Relaxed structures from a DFT study of these cases, among others:
- a bilayer of α-In2Se3-type Ga2S3 (fourfold side down) in AbBcA BcCaB stacking; sites lettered from the bottom, anions in capitals
- a bilayer of α-In2Se3-type Ga2S3 (fourfold side down) in AbBcA CaAbC stacking; sites lettered from the bottom, anions in capitals
- a bilayer of α-In2Se3-type Ga2S3 (fourfold side down) midway between AbBcA BcCaB and AbBcA CaAbC stacking; sites lettered from the bottom, anions in capitals
- a bilayer of α-In2Se3-type Ga2S3 (fourfold side down) in AbBcA AbBcA stacking; sites lettered from the bottom, anions in capitals
- a bilayer of α-In2Se3-type Ga2S3 (fourfold side down) sliding from AbBcA BcCaB to AbBcA CaAbC stacking; sites lettered from the bottom, anions in capitals
- a bilayer of α-In2Se3-type Ga2S3 (fourfold side down) with its upper layer shifted 1/6 of the cell's long diagonal from AbBcA AbBcA stacking; sites lettered from the bottom, anions in capitals
- a bilayer of α-In2Se3-type Ga2S3 (fourfold side down) with its upper layer shifted 5/12 of the cell's long diagonal from AbBcA AbBcA stacking; sites lettered from the bottom, anions in capitals
- a bilayer of α-In2Se3-type Ga2S3 (fourfold side down) with its upper layer shifted 7/12 of the cell's long diagonal from AbBcA AbBcA stacking; sites lettered from the bottom, anions in capitals

They can include metastable forms, forms that only their symmetry keeps from distorting, and reference structures, such as a clean host or a free molecule. Many lattices were held, and may come from another functional.

A free-standing sheet (4 Ga and 6 S atoms), relaxed in r2SCAN+rVV10:
10
Lattice="3.1114 -1.7964 0 3.1114 1.7964 0 0 0 30" pbc="T T F"
S 0 0 7.19
Ga 2.074 0 8.233
S 2.074 0 10.423
Ga 4.149 0 11.966
S 0 0 13.096
S 0 0 16.904
Ga 2.074 0 17.947
S 2.074 0 20.137
Ga 4.149 0 21.68
S 0 0 22.81

A free-standing sheet (4 Ga and 6 S atoms), relaxed in r2SCAN+rVV10 with the layers' lateral shift held:
10
Lattice="3.1114 -1.7964 0 3.1114 1.7964 0 0 0 30" pbc="T T F"
S 0.099 0 7.372
Ga 2.174 0 8.415
S 2.071 0 10.602
Ga 4.053 0 12.151
S 6.123 0 13.28
S 1.14 0 16.722
Ga 3.21 0 17.764
S 3.101 0 19.952
Ga 5.088 0 21.5
S 0.944 0 22.629

A free-standing sheet (4 Ga and 6 S atoms), relaxed in r2SCAN+rVV10:
10
Lattice="3.1114 -1.7964 0 3.1114 1.7964 0 0 0 30" pbc="T T F"
S 0 0 7.517
Ga 2.074 0 8.56
S 2.074 0 10.75
Ga 4.149 0 12.293
S 0 0 13.423
S 2.074 0 16.578
Ga 4.149 0 17.619
S 4.149 0 19.809
Ga 0 0 21.353
S 2.074 0 22.483

A free-standing sheet (4 Ga and 6 S atoms), relaxed in r2SCAN+rVV10 with the layers' lateral shift held:
10
Lattice="3.1114 -1.7964 0 3.1114 1.7964 0 0 0 30" pbc="T T F"
S 6.184 0 7.488
Ga 2.036 0 8.531
S 2.076 0 10.721
Ga 4.185 0 12.265
S 0.038 0 13.394
S 2.563 0 16.607
Ga 4.64 0 17.648
S 4.671 0 19.838
Ga 0.546 0 21.382
S 2.619 0 22.512

A free-standing sheet (4 Ga and 6 S atoms), relaxed in r2SCAN+rVV10 with the layers' lateral shift held:
10
Lattice="3.1114 -1.7964 0 3.1114 1.7964 0 0 0 30" pbc="T T F"
S 6.219 0 7.452
Ga 2.071 0 8.495
S 2.074 0 10.685
Ga 4.151 0 12.229
S 0.005 0 13.358
S 3.113 0 16.643
Ga 5.189 0 17.684
S 5.184 0 19.874
Ga 1.035 0 21.418
S 3.11 0 22.547

A free-standing sheet (4 Ga and 6 S atoms), relaxed in r2SCAN+rVV10 with the layers' lateral shift held:
10
Lattice="3.1114 -1.7964 0 3.1114 1.7964 0 0 0 30" pbc="T T F"
S 0.023 0 7.479
Ga 2.097 0 8.522
S 2.073 0 10.712
Ga 4.126 0 12.256
S 6.201 0 13.384
S 3.669 0 16.617
Ga 5.742 0 17.658
S 5.699 0 19.847
Ga 1.519 0 21.391
S 3.595 0 22.52

A free-standing sheet (4 Ga and 6 S atoms), relaxed in r2SCAN+rVV10:
10
Lattice="3.1114 -1.7964 0 3.1114 1.7964 0 0 0 30" pbc="T T F"
S 0 0 7.504
Ga 2.074 0 8.547
S 2.074 0 10.737
Ga 4.149 0 12.28
S 0 0 13.408
S 4.149 0 16.592
Ga 0 0 17.633
S 0 0 19.823
Ga 2.074 0 21.366
S 4.149 0 22.496

A free-standing sheet (4 Ga and 6 S atoms), relaxed in r2SCAN+rVV10 with the layers' lateral shift held:
10
Lattice="3.1114 -1.7964 0 3.1114 1.7964 0 0 0 30" pbc="T T F"
S 6.139 0 7.367
Ga 1.99 0 8.41
S 2.08 0 10.599
Ga 4.23 0 12.145
S 0.08 0 13.274
S 5.077 0 16.728
Ga 0.932 0 17.77
S 1.053 0 19.956
Ga 3.215 0 21.504
S 5.28 0 22.633

A free-standing sheet (4 Ga and 6 S atoms), relaxed in rev-vdW-DF2:
10
Lattice="3.132 -1.8082 0 3.132 1.8082 0 0 0 30" pbc="T T F"
S 0 0 7.164
Ga 2.088 0 8.225
S 2.088 0 10.435
Ga 4.176 0 11.979
S 0 0 13.127
S 0 0 16.874
Ga 2.088 0 17.935
S 2.088 0 20.146
Ga 4.176 0 21.689
S 0 0 22.835

A free-standing sheet (4 Ga and 6 S atoms), relaxed in rev-vdW-DF2 with the layers' lateral shift held:
10
Lattice="3.132 -1.8082 0 3.132 1.8082 0 0 0 30" pbc="T T F"
S 0.106 0 7.354
Ga 2.195 0 8.414
S 2.082 0 10.622
Ga 4.076 0 12.171
S 6.157 0 13.318
S 1.151 0 16.685
Ga 3.234 0 17.745
S 3.118 0 19.953
Ga 5.12 0 21.502
S 0.949 0 22.647

A free-standing sheet (4 Ga and 6 S atoms), relaxed in rev-vdW-DF2:
10
Lattice="3.132 -1.8082 0 3.132 1.8082 0 0 0 30" pbc="T T F"
S 0 0 7.507
Ga 2.088 0 8.568
S 2.088 0 10.779
Ga 4.176 0 12.321
S 0 0 13.469
S 2.088 0 16.532
Ga 4.176 0 17.592
S 4.176 0 19.803
Ga 0 0 21.346
S 2.088 0 22.492

A free-standing sheet (4 Ga and 6 S atoms), relaxed in rev-vdW-DF2 with the layers' lateral shift held:
10
Lattice="3.132 -1.8082 0 3.132 1.8082 0 0 0 30" pbc="T T F"
S 6.218 0 7.476
Ga 2.042 0 8.536
S 2.092 0 10.747
Ga 4.219 0 12.291
S 0.045 0 13.438
S 2.567 0 16.564
Ga 4.658 0 17.623
S 4.705 0 19.834
Ga 0.561 0 21.378
S 2.647 0 22.524

A free-standing sheet (4 Ga and 6 S atoms), relaxed in rev-vdW-DF2 with the layers' lateral shift held:
10
Lattice="3.132 -1.8082 0 3.132 1.8082 0 0 0 30" pbc="T T F"
S 6.253 0 7.431
Ga 2.077 0 8.491
S 2.089 0 10.701
Ga 4.185 0 12.245
S 0.012 0 13.391
S 3.132 0 16.609
Ga 5.222 0 17.669
S 5.219 0 19.88
Ga 1.043 0 21.423
S 3.131 0 22.569

A free-standing sheet (4 Ga and 6 S atoms), relaxed in rev-vdW-DF2 with the layers' lateral shift held:
10
Lattice="3.132 -1.8082 0 3.132 1.8082 0 0 0 30" pbc="T T F"
S 0.024 0 7.45
Ga 2.112 0 8.51
S 2.086 0 10.721
Ga 4.153 0 12.264
S 6.242 0 13.411
S 3.693 0 16.59
Ga 5.78 0 17.65
S 5.736 0 19.86
Ga 1.529 0 21.404
S 3.62 0 22.55

A free-standing sheet (4 Ga and 6 S atoms), relaxed in rev-vdW-DF2:
10
Lattice="3.132 -1.8082 0 3.132 1.8082 0 0 0 30" pbc="T T F"
S 0 0 7.473
Ga 2.088 0 8.534
S 2.088 0 10.745
Ga 4.176 0 12.287
S 0 0 13.434
S 4.176 0 16.567
Ga 0 0 17.626
S 0 0 19.837
Ga 2.088 0 21.38
S 4.176 0 22.526

A free-standing sheet (4 Ga and 6 S atoms), relaxed in rev-vdW-DF2 with the layers' lateral shift held:
10
Lattice="3.132 -1.8082 0 3.132 1.8082 0 0 0 30" pbc="T T F"
S 6.183 0 7.338
Ga 2.007 0 8.399
S 2.096 0 10.608
Ga 4.253 0 12.154
S 0.077 0 13.301
S 5.112 0 16.702
Ga 0.94 0 17.762
S 1.065 0 19.969
Ga 3.232 0 21.517
S 5.311 0 22.662

A free-standing sheet (4 Ga and 6 S atoms), relaxed in optB86b-vdW:
10
Lattice="3.1262 -1.8049 0 3.1262 1.8049 0 0 0 30" pbc="T T F"
S 0 0 7.17
Ga 2.084 0 8.232
S 2.084 0 10.441
Ga 4.168 0 11.983
S 0 0 13.132
S 0 0 16.869
Ga 2.084 0 17.932
S 2.084 0 20.14
Ga 4.168 0 21.683
S 0 0 22.83

A free-standing sheet (4 Ga and 6 S atoms), relaxed in optB86b-vdW with the layers' lateral shift held:
10
Lattice="3.1262 -1.8049 0 3.1262 1.8049 0 0 0 30" pbc="T T F"
S 0.107 0 7.357
Ga 2.192 0 8.419
S 2.077 0 10.625
Ga 4.068 0 12.173
S 6.145 0 13.32
S 1.151 0 16.682
Ga 3.23 0 17.745
S 3.11 0 19.95
Ga 5.11 0 21.497
S 0.946 0 22.644

A free-standing sheet (4 Ga and 6 S atoms), relaxed in optB86b-vdW:
10
Lattice="3.1262 -1.8049 0 3.1262 1.8049 0 0 0 30" pbc="T T F"
S 0 0 7.504
Ga 2.084 0 8.566
S 2.084 0 10.775
Ga 4.168 0 12.317
S 0 0 13.465
S 2.084 0 16.536
Ga 4.168 0 17.598
S 4.168 0 19.807
Ga 0 0 21.349
S 2.084 0 22.496

A free-standing sheet (4 Ga and 6 S atoms), relaxed in optB86b-vdW with the layers' lateral shift held:
10
Lattice="3.1262 -1.8049 0 3.1262 1.8049 0 0 0 30" pbc="T T F"
S 6.207 0 7.475
Ga 2.039 0 8.538
S 2.089 0 10.746
Ga 4.21 0 12.289
S 0.044 0 13.437
S 2.563 0 16.565
Ga 4.65 0 17.626
S 4.696 0 19.834
Ga 0.56 0 21.378
S 2.641 0 22.524

A free-standing sheet (4 Ga and 6 S atoms), relaxed in optB86b-vdW with the layers' lateral shift held:
10
Lattice="3.1262 -1.8049 0 3.1262 1.8049 0 0 0 30" pbc="T T F"
S 6.243 0 7.433
Ga 2.074 0 8.495
S 2.085 0 10.704
Ga 4.176 0 12.246
S 0.011 0 13.394
S 3.127 0 16.607
Ga 5.213 0 17.669
S 5.209 0 19.877
Ga 1.041 0 21.419
S 3.125 0 22.566

A free-standing sheet (4 Ga and 6 S atoms), relaxed in optB86b-vdW with the layers' lateral shift held:
10
Lattice="3.1262 -1.8049 0 3.1262 1.8049 0 0 0 30" pbc="T T F"
S 0.023 0 7.45
Ga 2.107 0 8.512
S 2.082 0 10.72
Ga 4.146 0 12.262
S 6.23 0 13.41
S 3.685 0 16.591
Ga 5.769 0 17.652
S 5.725 0 19.86
Ga 1.528 0 21.403
S 3.614 0 22.55

A free-standing sheet (4 Ga and 6 S atoms), relaxed in optB86b-vdW:
10
Lattice="3.1262 -1.8049 0 3.1262 1.8049 0 0 0 30" pbc="T T F"
S 0 0 7.476
Ga 2.084 0 8.538
S 2.084 0 10.746
Ga 4.168 0 12.288
S 0 0 13.435
S 4.168 0 16.565
Ga 0 0 17.627
S 0 0 19.835
Ga 2.084 0 21.377
S 4.168 0 22.524

A free-standing sheet (4 Ga and 6 S atoms), relaxed in optB86b-vdW with the layers' lateral shift held:
10
Lattice="3.1262 -1.8049 0 3.1262 1.8049 0 0 0 30" pbc="T T F"
S 6.168 0 7.343
Ga 1.999 0 8.406
S 2.093 0 10.612
Ga 4.248 0 12.157
S 0.08 0 13.305
S 5.099 0 16.697
Ga 0.933 0 17.759
S 1.065 0 19.964
Ga 3.229 0 21.51
S 5.305 0 22.657

A free-standing sheet (4 Ga and 6 S atoms), relaxed in LDA:
10
Lattice="3.0781 -1.7772 0 3.0781 1.7772 0 0 0 29" pbc="T T F"
S 0 0 6.758
Ga 2.052 0 7.806
S 2.052 0 9.988
Ga 4.104 0 11.499
S 0 0 12.636
S 0 0 16.365
Ga 2.052 0 17.414
S 2.052 0 19.597
Ga 4.104 0 21.108
S 0 0 22.242

A free-standing sheet (4 Ga and 6 S atoms), relaxed in LDA with the layers' lateral shift held:
10
Lattice="3.0781 -1.7772 0 3.0781 1.7772 0 0 0 29" pbc="T T F"
S 0.061 0 6.935
Ga 2.113 0 7.983
S 2.047 0 10.164
Ga 4.048 0 11.678
S 6.095 0 12.814
S 1.088 0 16.188
Ga 3.137 0 17.237
S 3.067 0 19.418
Ga 5.074 0 20.931
S 0.973 0 22.065

A free-standing sheet (4 Ga and 6 S atoms), relaxed in LDA:
10
Lattice="3.0781 -1.7772 0 3.0781 1.7772 0 0 0 29" pbc="T T F"
S 0 0 7.142
Ga 2.052 0 8.19
S 2.052 0 10.373
Ga 4.104 0 11.884
S 0 0 13.021
S 2.052 0 15.98
Ga 4.104 0 17.029
S 4.104 0 19.212
Ga 0 0 20.723
S 2.052 0 21.858

A free-standing sheet (4 Ga and 6 S atoms), relaxed in LDA with the layers' lateral shift held:
10
Lattice="3.0781 -1.7772 0 3.0781 1.7772 0 0 0 29" pbc="T T F"
S 6.116 0 7.106
Ga 2.012 0 8.154
S 2.056 0 10.336
Ga 4.14 0 11.848
S 0.04 0 12.985
S 2.532 0 16.017
Ga 4.587 0 17.066
S 4.623 0 19.248
Ga 0.542 0 20.76
S 2.593 0 21.894

A free-standing sheet (4 Ga and 6 S atoms), relaxed in LDA with the layers' lateral shift held:
10
Lattice="3.0781 -1.7772 0 3.0781 1.7772 0 0 0 29" pbc="T T F"
S 6.149 0 7.057
Ga 2.044 0 8.106
S 2.053 0 10.288
Ga 4.11 0 11.799
S 0.009 0 12.935
S 3.081 0 16.066
Ga 5.135 0 17.114
S 5.128 0 19.297
Ga 1.024 0 20.808
S 3.076 0 21.942

A free-standing sheet (4 Ga and 6 S atoms), relaxed in LDA with the layers' lateral shift held:
10
Lattice="3.0781 -1.7772 0 3.0781 1.7772 0 0 0 29" pbc="T T F"
S 0.014 0 7.075
Ga 2.067 0 8.124
S 2.051 0 10.306
Ga 4.09 0 11.817
S 6.143 0 12.953
S 3.62 0 16.048
Ga 5.672 0 17.097
S 5.637 0 19.279
Ga 1.512 0 20.79
S 3.566 0 21.924

A free-standing sheet (4 Ga and 6 S atoms), relaxed in LDA:
10
Lattice="3.0781 -1.7772 0 3.0781 1.7772 0 0 0 29" pbc="T T F"
S 0 0 7.109
Ga 2.052 0 8.158
S 2.052 0 10.34
Ga 4.104 0 11.85
S 0 0 12.987
S 4.104 0 16.014
Ga 0 0 17.063
S 0 0 19.245
Ga 2.052 0 20.756
S 4.104 0 21.89

A free-standing sheet (4 Ga and 6 S atoms), relaxed in LDA with the layers' lateral shift held:
10
Lattice="3.0781 -1.7772 0 3.0781 1.7772 0 0 0 29" pbc="T T F"
S 6.104 0 6.93
Ga 1.999 0 7.979
S 2.058 0 10.16
Ga 4.153 0 11.673
S 0.05 0 12.809
S 5.061 0 16.193
Ga 0.958 0 17.242
S 1.042 0 19.423
Ga 3.141 0 20.936
S 5.189 0 22.07

A free-standing sheet (4 Ga and 6 S atoms), relaxed in r2SCAN+rVV10 with the layers' lateral shift held:
10
Lattice="3.1114 -1.7964 0 3.1114 1.7964 0 0 0 30" pbc="T T F"
S 3.106 1.73 7.421
Ga 2.068 -0.067 8.464
S 2.072 0.002 10.653
Ga 4.154 0.065 12.198
S 3.119 -1.731 13.328
S 3.116 0.372 16.674
Ga 5.191 0.375 17.716
S 5.183 0.459 19.904
Ga 1.032 0.523 21.451
S 3.108 0.517 22.58
